Relaxed structures from a DFT study of these cases:
- an O vacancy with added N near the interface of amorphous Al2O3 on amorphous InGaZnO4
- an O vacancy near the interface of amorphous Al2O3 on amorphous InGaZnO4

They can include metastable forms and reference structures, such as a clean host or a free molecule. Learned potentials proposed many of the starting structures, and made any amorphous part.

A periodic cell (Al52Ga20In20O158Zn20), relaxed in r2SCAN:
270
Lattice="11 0 0 0 11 0 0 0 25.6374" pbc="T T T"
O 7.608 9.551 0.155
O 0.345 9.962 0.171
Ga 8.31 3.945 0.353
In 2.612 4.017 0.488
O 5.724 7.263 0.553
Zn 7.025 0.318 0.683
Zn 3.652 0.598 0.657
In 3.631 7.615 0.942
O 1.473 7.768 1.015
In 9.441 9.155 1.004
O 5.914 3.292 1.145
Ga 5.716 5.393 1.051
O 8.978 5.48 1.144
O 3.867 5.485 1.247
In 10.984 6.233 1.173
O 9.116 2.778 1.546
O 3.377 9.854 1.516
O 3.16 2.263 1.616
Zn 0.022 2.969 1.607
O 0.431 1.045 1.698
Zn 1.499 9.667 1.795
O 0.976 4.548 2.129
O 5.815 0.36 2.288
O 8.802 10.703 2.372
Ga 5.793 2.188 2.548
O 9.694 7.661 2.521
O 6.401 5.625 2.826
Ga 10.384 0.367 3.042
Zn 8.476 5.945 3.013
O 4.307 7.765 3.012
Ga 2.86 2.1 3.41
In 4.28 9.934 3.434
Zn 8.864 2.957 3.461
O 0.436 9.807 3.451
O 1.054 6.792 3.643
O 7.177 2.158 3.768
O 4.608 2.769 3.872
Ga 1.351 4.947 3.945
Zn 5 4.78 3.955
Ga 10.76 8.077 3.98
O 2.935 0.431 4.116
In 7.382 10.994 4.08
O 9.408 4.602 4.247
Zn 2.885 7.197 4.197
O 1.612 3.076 4.283
In 6.03 7.391 4.257
O 10.094 1.534 4.431
O 6.035 9.457 4.411
O 3.213 5.266 4.552
O 7.946 6.93 4.933
Zn 1.62 10.293 5.016
O 2.958 8.905 5.085
O 8.757 10.109 5.416
Ga 5.735 2.515 5.473
O 6.195 4.319 5.505
Zn 0.11 3.027 5.578
O 10.663 8.205 5.787
O 6.595 0.978 5.897
O 0.861 4.987 5.875
In 8.31 5.018 5.956
O 5.07 6.911 6.104
In 9.729 0.615 6.432
In 2.798 4.181 6.413
In 8.623 8.295 6.544
O 4.161 2.467 6.579
Zn 0.275 6.591 6.75
O 0.779 10.822 6.691
In 3.856 8.374 6.903
Zn 2.736 1.029 7.034
O 9.707 2.722 6.985
O 1.496 2.587 7.084
Zn 5.681 5.486 7.327
O 4.141 10.526 7.284
O 9.375 6.378 7.371
O 1.731 7.734 7.615
In 6.347 10.925 7.635
O 7.412 4.486 7.797
O 7.011 8.927 7.789
Ga 0.74 9.325 7.813
O 8.429 0.503 8.135
O 4.034 4.611 8.111
In 8.07 2.619 8.524
Ga 4.428 2.766 8.519
O 6.061 1.893 8.655
In 0.195 3.074 8.666
O 10.098 9.123 8.698
Zn 8.495 5.619 9.011
O 4.186 8.432 9.005
O 3.248 1.323 9.122
O 5.97 6.207 9.25
O 1.913 9.893 9.229
Ga 3.813 10.344 9.161
O 9.459 3.923 9.622
Zn 2.291 7.806 9.605
In 6.303 8.249 9.648
O 10.801 1.302 9.742
O 1.675 3.841 9.913
Zn 1.51 0.576 10.039
O 5.507 10.521 10.009
In 9.262 10.939 10.03
Ga 4.67 5.317 10.167
Ga 9.989 7.976 10.207
O 8.343 7.088 10.315
O 4.588 3.432 10.39
O 0.57 7.098 10.468
Zn 6.082 1.448 10.648
O 8.034 1.628 10.626
O 3.203 6.42 10.712
Ga 2.885 2.915 11.045
In 1.31 5.357 11.361
O 9.809 9.394 11.457
In 9.317 2.992 11.598
O 3.152 9.234 11.612
O 2.174 1.339 11.68
O 5.389 5.93 11.992
Zn 7.497 6.232 11.995
Ga 4.191 7.483 11.993
Zn 4.821 10.367 12.023
O 5.724 8.588 12.107
O 10.893 4.158 12.309
O 5.179 1.226 12.368
O 2.741 4.151 12.41
O 8.024 4.446 12.454
O 10.151 1.275 12.79
Ga 0.98 1.237 13.043
Ga 1.963 8.927 12.977
Zn 4.326 4.722 13.166
Ga 9.665 8.773 13.212
O 8.142 7.683 13.29
O 3.16 7.553 13.546
O 0.405 7.99 13.526
Ga 6.589 8.541 13.833
O 1.48 10.564 13.783
Ga 5.916 1.864 13.894
O 7.734 2.166 14.044
Al 0.186 3.987 14.025
O 5.716 3.749 14.133
Al 7.916 3.986 14.141
O 6.435 10.302 14.234
O 1.075 2.488 14.367
O 1.167 5.372 14.421
O 9.496 9.827 14.693
In 9.323 0.962 14.767
O 9.598 3.894 14.826
Al 0.62 6.942 15.007
O 7.364 5.386 15.199
O 4.036 5.614 15.172
O 5.6 7.717 15.213
Al 3.712 7.458 15.27
Al 5.64 4.952 15.484
O 3.273 9.363 15.472
Al 1.807 10.38 15.504
O 5.354 1.33 15.637
O 10.066 7.206 15.832
O 3.031 3.258 15.944
Al 2.358 4.979 15.943
Al 6.395 10.882 15.859
O 2.068 6.981 16.037
Al 1.366 2.365 16.201
Al 8.424 6.473 16.346
Al 9.671 8.963 16.309
O 8.04 0.18 16.39
O 2.193 0.788 16.422
O 10.495 1.792 16.364
O 0.498 9.563 16.369
O 0.68 4.096 16.537
Al 4.463 2.55 16.645
O 7.944 8.238 16.569
Al 9.843 3.528 16.668
O 5.607 3.918 16.932
O 8.051 2.862 17.026
Al 6.146 7.872 17.027
Al 3.953 9.44 17.07
O 5.689 9.805 17.134
O 8.971 5.05 17.247
O 4.176 7.679 17.251
O 6.781 6.24 17.542
Al 7.234 4.356 17.638
Al 8.079 1.304 17.735
O 2.615 5.175 17.763
Al 2.747 6.88 18.12
Al 0.997 9.521 18.096
O 4.13 1.74 18.188
O 1.494 2.403 18.19
O 2.817 10.054 18.163
Al 2.501 0.887 18.42
Al 1.183 4.254 18.434
O 10.096 9.056 18.39
O 6.615 0.783 18.543
O 10.228 3.378 18.536
O 1.317 7.864 18.532
O 0.722 0.093 18.898
O 9.325 0.875 18.855
Al 10.872 1.787 18.887
O 0.138 5.626 18.898
O 6.123 8.248 19.013
O 8.966 6.729 19.092
Al 10.664 7.313 19.133
Al 6.4 10.04 19.065
Al 9.449 4.902 19.167
O 7.514 4.418 19.401
Al 7.284 6.796 19.43
Al 5.214 1.343 19.496
Al 9.509 10.289 19.579
O 3.506 6.772 19.785
O 7.854 10.022 20.113
O 5.051 10.619 20.068
O 1.909 4.199 20.241
O 2.792 0.76 20.281
O 5.895 6.072 20.263
Al 5.002 7.564 20.492
O 0.354 1.885 20.618
O 5.999 2.493 20.612
Al 1.032 0.171 20.778
Al 6.185 4.428 20.778
O 9.73 4.694 20.929
Al 2.978 5.466 20.872
O 10.841 7.42 20.905
O 1.909 9.51 20.867
Al 3.562 10.242 21.047
O 7.752 7.626 21.138
O 10.348 10.39 21.096
Al 1.351 3.026 21.439
O 4.351 4.474 21.545
O 6.441 8.205 21.628
Al 0.019 5.737 21.699
Al 1.268 8.108 21.689
O 4.074 8.536 21.702
Al 7.691 9.488 21.819
O 1.825 6.383 21.92
Al 6.828 1.798 22.042
O 7.168 4.784 22.314
O 8.441 2.401 22.384
Al 8.904 4.316 22.445
O 6.797 0.045 22.512
O 1.048 0.31 22.592
O 2.666 2.498 22.563
O 0.509 4.075 22.591
O 3.909 0.003 22.699
Al 4.142 3.393 22.931
Al 10.537 10.293 22.905
O 9.808 5.98 23.047
O 8.99 9.225 23.023
O 5.671 2.481 23.172
O 0.558 8.754 23.223
Al 2.497 0.881 23.296
Al 4.21 8.002 23.419
O 4.973 6.457 23.455
Al 6.552 5.82 23.645
Al 9.293 7.538 23.692
Al 5.385 10.856 23.658
Al 8.932 1.933 24.037
O 7.6 7.182 24.145
O 5.424 9.16 24.137
O 10.082 0.625 24.235
O 9.404 3.706 24.28
Al 0.205 4.062 24.307
O 2.846 8.162 24.529
O 4.1 3.525 24.689
Al 1.058 8.417 24.941
O 2.234 0.611 24.968
Al 5.766 2.697 25.028
O 7.556 1.983 25.138
O 6.72 4.697 25.072
Al 6.617 8.291 25.121
O 5.278 0.831 25.153
O 1.066 5.279 25.186
O 10.251 7.709 25.211
O 0.664 2.669 25.299
Al 0.537 0.809 25.5
